Relaxed structures: LaRhGeO

Films of LaRhGeO were cut with (100) or (101) faces. Each has the bulk's composition, and bare surfaces. Indices refer to the conventional cell of the ordered crystal (P4/nmm). The in-plane lattice was held at the bulk's, and all atoms relaxed.

LaRhGeO (P4/nmm), relaxed in PBEsol (Quantum ESPRESSO):
{"group": "P4/nmm", "origin": 2, "cell": {"a": 4.104, "c": 8.495}, "sites": [["Ge", "2c", 0.25, 0.25, 0.1516], ["La", "2c", 0.25, 0.25, 0.6389], ["O", "2b", 0.25, 0.75, 0.5], ["Rh", "2a", 0.25, 0.75, 0]]}

The (100) surface of LaRhGeO (P4/nmm), 10.3 Å film, relaxed in r2SCAN (VASP):
20
Lattice="4.1296 0 0 0 8.6651 0 0 0 21.2037" pbc="T T F"
Ge 0 1.066 6.413
O 2.065 4.618 6.517
La 0 5.6 6.599
Rh 2.065 8.65 6.652
La 2.065 3.148 8.447
O 0 4.305 8.487
Rh 0 8.643 8.577
Ge 2.065 7.323 8.653
Rh 2.065 0.07 10.602
Ge 0 1.347 10.602
O 2.065 4.256 10.602
La 0 5.455 10.602
Ge 2.065 7.323 12.551
Rh 0 8.643 12.627
O 0 4.305 12.717
La 2.065 3.148 12.757
La 0 5.6 14.605
Rh 2.065 8.65 14.551
O 2.065 4.618 14.686
Ge 0 1.066 14.791

The (100) surface of LaRhGeO (P4/nmm), 10.3 Å film, relaxed in PBEsol (Quantum ESPRESSO):
20
Lattice="4.1039 0 0 0 8.4947 0 0 0 21.2037" pbc="T T F"
Ge 0 1.066 6.428
O 2.052 4.525 6.537
La 0 5.512 6.622
Rh 2.052 8.48 6.69
La 2.052 3.073 8.458
O 0 4.222 8.497
Rh 0 8.467 8.596
Ge 2.052 7.137 8.674
Rh 2.052 0.069 10.602
Ge 0 1.358 10.602
O 2.052 4.166 10.602
La 0 5.355 10.602
Ge 2.052 7.137 12.53
Rh 0 8.467 12.607
La 2.052 3.073 12.745
O 0 4.222 12.707
Rh 2.052 8.48 14.514
La 0 5.512 14.582
O 2.052 4.525 14.667
Ge 0 1.066 14.775

The (101) surface of LaRhGeO (P4/nmm), 11.1 Å film, relaxed in r2SCAN (VASP):
24
Lattice="9.5987 0 0 0 4.1296 0 0 0 23.2581" pbc="T T F"
La 1.867 0 6.623
O 2.695 2.065 6.967
Ge 8.809 2.065 7.062
Rh 8.037 0 7.502
Ge 5.739 0 8.297
O 2.071 0 8.837
Rh 6.868 2.065 8.867
La 3.182 2.065 9.353
La 0.058 0 10.21
O 1.153 2.065 10.635
Rh 5.974 0 10.717
Ge 7.122 2.065 11.264
Ge 3.906 0 11.994
Rh 5.054 2.065 12.542
O 0.276 0 12.623
La 1.371 2.065 13.048
La 7.846 0 13.905
Rh 4.16 0 14.391
O 8.957 2.065 14.421
Ge 5.288 2.065 14.961
Rh 2.991 2.065 15.756
Ge 2.219 0 16.196
O 8.332 0 16.292
La 9.16 2.065 16.636

The (101) surface of LaRhGeO (P4/nmm), 11.1 Å film, relaxed in PBEsol (Quantum ESPRESSO):
24
Lattice="9.4341 0 0 0 4.1039 0 0 0 23.2581" pbc="T T F"
La 1.878 0 6.654
O 2.703 2.052 6.996
Ge 8.725 2.052 7.106
Rh 7.93 0 7.547
Ge 5.627 0 8.301
O 2.06 0 8.856
Rh 6.766 2.052 8.889
La 3.164 2.052 9.376
La 0.063 0 10.216
O 1.149 2.052 10.645
Rh 5.878 0 10.721
Ge 7.034 2.052 11.279
Ge 3.805 0 11.979
Rh 4.961 2.052 12.537
O 0.255 0 12.614
La 1.341 2.052 13.042
La 7.675 0 13.882
Rh 4.073 0 14.369
O 8.778 2.052 14.402
Ge 5.211 2.052 14.957
Rh 2.908 2.052 15.711
Ge 2.114 0 16.152
O 8.136 0 16.262
La 8.961 2.052 16.604
